Relaxed structures: amorphous Ge19Ag15S66

A learned potential made each cell by melting and quenching, and DFT then relaxed it at 0 K.

A cell of the glass, with its volume free (Ag14Ge19S65), relaxed in r2SCAN+rVV10:
98
Lattice="13.2935 0 0 0 13.2935 0 0 0 13.2935" pbc="T T T"
S 4.182 6.179 0.093
S 10.855 11.744 0.136
Ge 8.206 4.079 0.222
S 0.867 9.88 0.279
Ge 9.606 9.946 0.566
S 8.998 6.135 0.764
S 3.955 10.074 1.127
Ag 7.994 0.613 1.214
S 12.606 1.48 1.486
S 1.578 3.993 1.563
S 2.44 12.945 1.646
S 12.912 3.499 1.876
S 6.76 3.936 1.968
Ge 7.017 9.442 2.092
S 12.36 6.853 2.245
Ag 10.197 2.186 2.261
S 5.34 10.98 2.274
Ge 7.584 5.949 2.462
Ag 4.459 0.476 2.63
Ag 0.005 9.311 2.635
S 6.031 7.533 2.685
Ge 0.754 0.331 2.84
S 9.157 9.806 2.809
Ag 10.25 7.647 3.205
S 9.136 0.063 3.295
S 12.822 11.819 3.569
Ge 10.077 4.021 3.999
S 5.895 1.79 4.101
Ge 12.967 6.324 4.256
S 3.099 9.285 4.267
S 1.894 5.88 4.377
S 8.74 5.959 4.38
S 1.217 1.543 4.682
Ge 8.012 1.133 4.807
S 6.74 10.249 5.187
S 11.893 4.689 5.318
S 3.786 12.321 5.27
S 13.108 8.337 5.351
S 5.073 5.19 5.509
Ge 2.004 7.819 5.542
S 12.69 1.41 5.628
Ge 4.622 10.256 5.653
Ge 12.462 12.457 5.717
S 9.134 2.808 5.81
Ge 5.224 0.565 5.888
Ag 7.173 4.211 6.266
Ag 2.775 4.397 6.293
S 5.396 7.06 6.34
Ag 7.807 8.489 6.429
S 10.438 12.041 6.495
S 7.223 0.157 6.702
S 0.921 11.492 6.746
S 3.758 1.942 6.938
S 9.872 7.412 7.19
Ag 10.366 9.756 7.159
Ge 3.545 7.676 7.47
S 4.06 9.834 7.807
Ag 12.003 4.705 7.886
S 1.229 3.854 8.131
S 4.984 2.93 8.245
S 11.227 2.357 8.436
S 7.261 5.331 8.592
S 13.007 6.995 8.562
S 0.971 12.345 8.632
S 7.63 10.859 8.842
Ag 10.745 12.562 8.849
Ge 9.027 6.667 9.065
Ge 1.251 5.748 9.346
S 3.387 6.488 9.343
S 6.839 9.117 9.632
S 5.155 13.246 9.615
S 8.35 1.846 9.681
Ag 1.748 2.203 9.765
S 1.022 10.766 9.899
S 4.499 1.883 9.96
S 12.056 2.15 10.2
Ge 8.199 4.014 10.171
S 10.145 5.159 10.325
S 12.375 10.146 10.302
S 8.45 11.903 10.413
S 8.389 8.187 10.581
S 11.822 0.302 10.826
Ge 7.014 0.388 10.838
S 3.701 8.847 11.504
S 0.548 5.484 11.57
S 6.825 4.413 11.815
S 1.6 1.768 12.116
S 5.132 7.44 12.109
S 3.949 4.359 12.39
S 4.258 10.59 12.398
Ge 1.786 3.904 12.627
Ag 1.276 7.618 12.629
Ge 12.257 10.154 12.567
S 6.223 0.537 12.889
S 10.895 8.413 12.892
Ag 3.829 1.102 13.069
S 9.632 2.534 13.101
S 7.511 9.812 13.206

A cell of the glass, with its volume free (Ag16Ge19S67), relaxed in r2SCAN+rVV10:
102
Lattice="13.3066 0 0 0 13.3066 0 0 0 13.3066" pbc="T T T"
S 9.71 1.747 0.112
Ge 13.295 5.133 0.229
S 11.579 0.986 0.501
S 1.872 6.291 0.652
Ge 11.602 8.244 0.844
S 6.666 8.962 0.785
Ag 8.066 0.029 0.865
S 4.233 0.15 0.861
S 1.78 10.041 1.277
S 5.872 12.282 1.325
S 9.68 9.059 1.6
Ge 6.801 4.97 1.657
S 8.975 4.988 1.685
S 5.838 2.947 1.901
Ge 1.412 7.947 2.128
S 12.883 4.126 2.168
Ag 2.404 12.472 2.26
Ag 8.629 2.297 2.407
Ge 12.158 1.914 2.463
S 12.591 7.871 2.828
Ag 8.616 7.413 3.129
S 11.396 12.097 3.054
S 6.135 6.456 3.219
S 0.708 0.802 3.256
S 4.335 9.027 3.266
Ge 5.814 12.015 3.58
Ag 11.174 5.196 3.662
S 2.016 2.354 3.797
Ag 9.264 13.062 3.79
S 2.808 7.882 3.929
S 7.672 10.9 3.933
S 10.714 2.518 3.98
S 3.818 10.974 3.957
S 5.655 0.668 4.648
S 7.573 1.405 4.579
Ge 11.954 11.36 4.995
S 9.67 6.391 5.15
S 0.774 10.615 5.09
Ag 7.08 9.033 5.265
Ge 6.387 5.668 5.405
S 8.489 4.696 5.469
S 0.145 4.363 5.568
S 1.586 2.778 5.705
S 4.69 4.182 5.798
S 10.534 9.797 5.77
S 3.019 0.049 5.862
Ag 10.462 1.627 6.282
Ag 8.368 11.565 6.397
S 0.14 7.541 6.453
Ge 1.092 12.304 6.485
S 12.291 13 6.591
S 6.273 7.346 6.702
S 3.381 5.275 6.941
S 4.64 10.28 7.046
Ge 11.776 8.625 7.284
S 8.537 0.559 7.447
S 12.949 4.608 7.5
Ge 3.808 12.269 7.643
Ag 9.282 4.002 7.748
Ag 1.714 8.374 8.027
S 11.859 2.919 8.081
S 6.581 2.834 8.327
S 10.174 7.437 8.349
Ag 0.513 1.376 8.562
S 7.624 10.228 8.551
S 1.792 12.099 8.633
S 12.528 9.958 8.937
Ge 3.713 4.517 9.031
S 5.37 13.158 8.97
Ge 5.361 9.794 9.15
S 5.927 4.535 9.35
S 10.748 10.879 9.377
S 8.832 0.313 9.507
S 2.76 2.456 9.476
Ge 9.306 9.126 9.52
S 2.901 9.337 9.863
S 5.88 7.778 9.987
Ge 7.785 2.198 10.146
S 9.253 3.858 10.344
S 2.611 5.785 10.482
S 5.206 11.758 10.46
S 12.806 0.207 10.743
Ag 11.319 2.341 10.771
Ge 3.845 7.61 10.82
S 9.071 8.022 11.462
Ge 1.868 2.597 11.556
S 0.035 3.933 11.602
S 6.357 1.577 11.823
Ag 11.006 12.165 11.841
S 1.11 0.489 12.025
Ag 3.34 12.544 11.955
S 8.637 11.59 12.332
Ag 9.38 4.62 12.626
S 0.964 9.784 12.721
S 6.092 5.303 12.814
S 11.658 6.468 12.762
Ge 5.389 3.202 13.023
S 3.878 8.084 13.014
Ge 8.512 9.55 12.983
S 5.068 9.722 13.026
S 12.259 10.091 13.022
S 3.127 3.107 13.282

A cell of the glass, with its volume free (Ag14Ge19S65), relaxed in r2SCAN+rVV10:
98
Lattice="13.178 0 0 0 13.178 0 0 0 13.178" pbc="T T T"
Ag 11.852 3.339 0.11
Ge 2.18 0.129 0.314
S 10.742 1.204 0.434
S 8.522 4.118 0.855
Ag 6.912 10.204 0.889
S 13.098 8.692 0.962
S 6.427 3.752 1.098
S 9.679 7.777 1.104
S 7.25 0.771 1.42
S 2.854 2.032 1.41
S 5.573 5.558 1.416
Ge 2.099 8.378 1.425
S 0.681 12.151 1.46
Ge 9.123 2.036 1.606
S 3.439 9.987 1.856
S 12.849 1.686 2.647
S 12.221 4.639 2.842
S 8.962 8.593 2.825
S 6.131 11.33 2.947
S 2.012 6.806 3.068
S 11.49 6.493 3.292
S 9.708 11.8 3.409
Ge 1.71 1.815 3.479
S 5.89 7.723 3.537
S 9.416 2.277 3.819
S 7.848 7.209 3.876
Ag 2.302 10.668 3.994
Ge 11.586 2.839 4.138
Ge 0.179 7.339 4.221
S 13.168 9.6 4.308
S 2.108 3.843 4.39
S 4.181 3.843 4.356
S 11.278 12.57 4.442
Ge 7.679 12.035 4.47
S 2.445 0.096 4.622
Ge 5.772 9.729 4.556
S 6.674 0.52 5.544
S 6.845 4.771 5.679
S 4.017 10.1 5.741
S 7.64 10.179 5.733
Ag 4.185 1.295 5.956
S 10.105 5.197 6.07
S 12.135 2.401 6.206
S 0.351 6.481 6.302
Ag 0.672 0.616 6.423
Ge 4.739 4.593 6.446
S 3.742 6.66 6.411
Ge 12.286 9.805 6.358
S 11.427 11.91 6.379
S 10.498 8.509 6.569
Ag 0.801 3.936 6.791
Ag 5.257 11.956 6.957
Ge 8.428 4.179 7.163
Ge 11.433 6.592 7.23
S 9.042 2.114 7.476
S 4.348 2.989 7.87
S 7.226 8.105 7.996
S 2.295 9.265 8.05
Ge 7.118 0.929 8.059
S 3.018 7.327 8.323
S 0.276 9.418 8.276
S 1.997 12.815 8.427
S 8.61 12.374 8.548
Ag 1.8 2.038 8.749
S 6.371 6.445 8.818
S 1.419 4.375 9.191
S 7.917 5.108 9.173
S 11.694 6.704 9.425
S 5.181 11.189 9.354
S 8.305 9.045 9.468
Ag 6.041 3.18 9.806
S 10.991 3.378 9.782
Ag 4.607 8.811 9.783
Ge 7.305 11.083 9.751
S 11.747 12.518 9.784
Ge 12.658 4.739 10.181
Ge 0.835 12.486 10.255
S 11.14 10.714 10.6
S 7.894 1.849 10.963
Ag 10.605 1.212 11.052
S 4.451 4.88 11.111
S 1.346 10.554 11.291
S 1.247 1.054 11.673
Ag 9.463 3.964 11.675
S 4.854 0.486 11.799
S 7.736 6.566 11.878
S 7.748 11.5 12.022
S 4.562 8.25 12.287
Ge 7.064 0.438 12.373
Ag 4.499 2.83 12.357
S 13.073 5.21 12.354
Ge 5.56 6.215 12.432
S 2.674 7.444 12.598
S 11.065 11.041 12.597
S 8.338 8.3 12.785
Ge 0.052 10.634 13.102
S 4.064 12.163 13.065
Ag 1.601 3.667 13.169

A cell of the glass, with its volume free (Ag16Ge19S67), relaxed in r2SCAN+rVV10:
102
Lattice="13.3676 0 0 0 13.3676 0 0 0 13.3676" pbc="T T T"
Ge 7.799 10.354 0.076
S 8.713 12.367 0.108
S 1.056 0.181 1.247
S 3.633 2.559 1.237
S 4.602 12.415 1.169
S 10.791 5.549 1.288
Ag 7.218 7.179 1.524
S 0.979 9.937 1.584
S 1.89 5.967 1.847
S 10.861 10.12 1.877
Ge 3.17 0.537 2.017
Ag 6.715 3.398 1.964
Ge 4.001 6.855 1.973
Ge 10.069 2.277 2.113
S 7.174 9.762 2.136
S 11.316 12.108 2.172
S 9.468 4.457 2.442
Ge 0.151 11.827 2.417
S 5.637 5.58 2.722
Ag 0.148 7.727 2.741
S 8.246 1.389 2.861
S 12.037 1.832 3.229
S 3.932 8.718 3.273
Ge 9.175 9.762 3.332
S 8.967 7.539 3.612
S 3.436 0.57 4.213
Ag 9.072 13.074 4.331
S 4.02 11.953 4.362
S 0.719 11.466 4.519
S 2.437 8.185 4.569
S 6.035 11.942 4.705
S 11.413 1.027 5.04
S 12.402 8.184 4.968
S 9.438 10.863 5.136
Ge 10.502 7.185 5.179
S 6.214 3.27 5.421
S 1.348 4.633 5.383
Ag 5.509 5.707 5.38
S 10.539 4.909 5.5
Ge 13.133 13.064 5.728
Ag 8.09 4.605 6.45
S 5.514 8.033 6.459
S 13.331 3.637 6.556
S 1.398 0.868 6.678
S 2.896 5.048 6.655
Ge 3.291 8.478 6.651
S 6.129 11.854 6.765
S 5.317 2.412 7.088
S 11.874 4.957 7.121
Ag 13.297 7.362 7.147
S 9.44 7.32 7.181
S 8.689 0.751 7.288
S 8.778 9.294 7.531
Ge 6.477 0.562 7.634
S 2.61 10.304 7.596
S 12.35 12.101 7.597
S 2.33 6.708 7.764
S 9.175 2.64 7.989
Ge 0.382 0.251 8.601
Ge 6.077 7.558 8.626
S 6.837 5.517 8.686
Ag 4.016 11.916 8.867
Ag 10.895 10.319 8.995
S 12.222 8.238 9.318
S 7.789 8.925 9.306
Ag 0.992 9.5 9.29
S 12.273 1.784 9.373
S 5.808 0.111 9.684
Ag 6.058 3.297 9.745
S 8.543 2.802 9.932
Ag 8.974 5.905 9.864
S 2.024 13.251 9.925
Ag 7.085 11.364 10.023
S 0.342 3.072 10.064
S 4.425 7.993 10.051
S 9.6 12.168 10.089
S 11.083 5.269 10.912
S 1.327 6.348 11.032
S 3.967 3.12 11.09
Ge 12.543 6.956 11.111
Ag 9.713 1.079 11.297
S 1.94 10.001 11.584
S 0.833 2.403 11.938
Ge 5.523 8.088 12.009
Ge 10.129 11.306 12.039
S 3.988 4.864 12.23
S 5.944 10.312 12.193
S 12.346 11.623 12.162
S 9.365 9.216 12.337
Ag 1.671 12.534 12.315
S 7.297 6.872 12.371
Ag 7.182 4.461 12.532
S 4.301 13.019 12.579
Ge 4.796 1.847 12.801
Ge 9.867 4.465 12.829
Ge 0.186 9.822 12.81
S 6.923 2.114 13.045
Ge 1.83 5.298 12.966
S 12.342 7.955 13.098
S 10.769 2.223 13.341
S 0.202 3.79 13.323
S 3.734 7.772 13.31

A cell of the glass, with its volume free (Ag14Ge19S65), relaxed in r2SCAN+rVV10:
98
Lattice="13.2568 0 0 0 13.2568 0 0 0 13.2568" pbc="T T T"
S 10.611 6.922 0.241
S 5.238 9.183 0.486
S 2.311 4.705 0.643
Ge 1.741 11.156 0.696
S 3.61 12.395 0.662
Ag 8.823 1.973 1.046
S 5.112 2.065 1.236
Ag 8.317 6.594 1.186
S 1.973 9.005 1.299
S 6.999 11.851 1.649
S 0.211 12.442 1.676
S 6.092 7.846 1.814
S 12.253 3.373 1.924
S 7.847 4.082 1.87
S 10.357 10.327 2.288
Ge 1.143 3.937 2.394
Ag 10.961 7.91 2.498
Ge 4.863 12.053 2.478
S 8.027 0.019 2.591
Ag 10.143 4.579 2.636
Ge 12.061 11.43 3.104
Ge 4.126 2.174 3.2
S 1.902 2.044 3.281
S 4.013 10.391 3.718
S 1.145 5.715 3.751
Ge 5.552 8.841 3.832
Ge 7.094 3.956 3.968
S 4.869 0.314 4.132
S 11.379 13.247 4.175
S 10.718 6.29 4.327
S 0.024 9.9 4.301
S 4.849 3.895 4.377
S 7.463 6.115 4.54
Ag 9.742 9.455 4.54
Ag 9.137 12.386 4.652
S 4.398 7.199 4.841
Ge 12.583 5.456 5.08
S 8.162 2.436 5.169
S 7.266 9.498 5.227
S 7.087 11.496 5.518
S 1.121 11.091 5.604
S 12.222 3.425 5.851
S 6.004 6.5 5.921
Ag 12.885 13.078 6.208
Ag 6.245 1.768 6.434
S 2.918 0.559 6.626
S 10.98 8.949 6.605
Ag 9.896 3.15 6.84
S 1.538 7.679 6.847
Ag 10.493 11.329 6.89
S 13.17 6.465 7.112
S 1.236 1.372 7.467
S 4.443 9.414 7.545
Ge 1.134 9.833 7.546
S 10.814 0.329 7.653
S 8.644 6.537 7.679
S 4.431 1.173 7.867
Ag 0.099 3.954 7.985
Ge 9.765 8.389 8.37
S 4.516 7.576 8.528
S 8.578 10.26 8.624
S 3.058 10.51 8.556
Ag 3.867 3.474 8.716
S 7.251 13.227 8.945
S 6.309 4.195 9.04
S 12.835 10.395 9.01
S 1.037 0.615 9.39
S 9.482 3.02 9.395
Ge 7.392 6.153 9.443
S 10.742 13.072 9.616
Ag 2.374 7.357 9.68
S 1.761 4.325 9.774
S 11.468 3.233 9.873
S 5.902 7.76 10.046
S 10.895 7.496 10.059
S 6.058 12.027 10.108
Ge 8.779 0.845 10.455
Ge 1.775 2.332 10.687
Ge 7.884 10.775 10.717
Ge 0.168 9.611 11.084
Ge 6.755 3.97 11.287
S 3.842 1.881 11.39
S 8.326 5.563 11.376
S 0.778 7.579 11.4
S 11.678 4.402 11.563
Ag 12.514 12.923 11.592
S 1.491 11.35 11.704
S 8.882 12.304 11.945
S 7.258 1.951 11.974
Ge 10.292 8.481 11.987
S 8.09 8.99 12.081
S 11.628 10.267 12.259
S 5.176 5.04 12.445
S 0.827 1.725 12.633
S 10.701 1.091 12.947
Ge 12.117 2.738 13.009
Ge 3.929 3.337 13.118
S 3.401 8.477 13.162

A cell of the glass, with its volume free (Ag16Ge19S67), relaxed in r2SCAN+rVV10:
102
Lattice="13.3522 0 0 0 13.3522 0 0 0 13.3522" pbc="T T T"
Ag 10.104 1.947 0.223
S 12.633 1.975 0.226
S 4.14 6.169 0.467
Ge 2.661 7.866 0.541
S 3.88 9.765 0.483
S 11.239 12.355 0.499
Ge 9.532 11.235 1.419
S 12.699 5.431 1.457
Ag 5.922 7.513 1.502
S 1.706 12.896 1.709
S 5.887 3.158 1.796
Ag 5.906 13.237 1.795
Ge 9.152 5.149 2.128
Ag 3.762 4.486 2.25
S 1.104 5.727 2.449
S 10.059 3.249 2.492
S 1.575 7.731 2.486
S 0.84 11.219 2.514
Ge 12.078 11.872 2.513
S 10.77 10.098 2.92
S 8.248 12.399 2.906
S 10.122 7.01 2.979
S 6.866 8.994 3.164
Ag 7.147 1.971 3.42
S 2.431 2.636 3.376
S 7.29 5.416 3.428
S 11.638 0.405 3.739
Ge 2.19 0.37 3.784
S 4.482 13.166 3.915
Ge 8.162 7.429 3.98
S 4.237 11.128 4.095
S 4.311 5.605 4.454
Ag 5.038 8.007 4.623
Ge 9.607 13.169 4.58
S 12.37 7.781 4.689
S 12.74 3.766 4.787
Ag 9.195 3.587 4.891
S 8.29 1.335 5.443
Ag 0.271 0.176 5.512
Ge 2.414 3.185 5.539
S 2.613 5.42 5.585
S 0.486 8.842 5.664
Ge 12.356 5.788 5.783
S 8.032 8.149 6.1
S 10.1 11.605 6.224
S 0.311 2.765 6.342
Ge 4.172 10.954 6.327
S 10.278 5.238 6.431
S 4.189 2.259 6.606
S 4.088 8.859 6.811
S 6.674 4.66 6.947
S 11.925 12.154 7.016
S 2.367 12.225 7.092
S 5.72 12.325 7.236
Ge 9.538 7.129 7.378
Ge 3.986 0.3 7.704
S 5.194 5.806 7.737
S 0.051 6.075 7.71
Ge 13.119 8.315 7.722
S 10.93 8.776 7.965
S 10.156 1.88 8.431
S 8.022 4.434 8.531
S 8.316 0.876 8.59
Ag 8.822 11.692 8.68
Ag 5.628 8.755 8.796
Ge 11.604 0.208 8.856
S 2.411 4.072 9.041
S 0.295 0.93 9.141
S 4.455 4.541 9.206
S 8.429 6.32 9.189
S 0.832 9.273 9.337
Ag 1.073 11.795 9.304
S 7.881 9.58 9.435
S 4.049 1.04 9.823
Ag 6.472 1.986 9.825
Ag 12.151 10.311 10.363
S 1.535 5.21 10.456
S 3.89 7.945 10.545
S 10.755 12.337 10.479
Ag 8.526 0.43 11.009
S 5.457 11.306 10.963
S 11.571 4.857 11.412
Ag 4.776 5.749 11.442
S 10.425 8.316 11.393
Ge 3.845 12.794 11.495
S 6.327 3.728 11.607
Ge 8.395 9.278 11.566
Ag 0.322 0.837 11.687
S 1.834 12.055 11.743
Ge 4.932 9.311 11.906
S 9.738 4.233 12.096
S 1.775 4.133 12.225
S 1.083 7.946 12.263
S 6.757 7.944 12.33
Ge 13.003 4.035 12.997
S 13.03 9.273 13.015
S 8.08 10.917 13.127
S 4.305 0.821 13.244
Ge 6.154 2.239 13.186
S 7.875 0.844 13.277
S 8.89 5.691 13.277
S 11.271 8.269 13.29
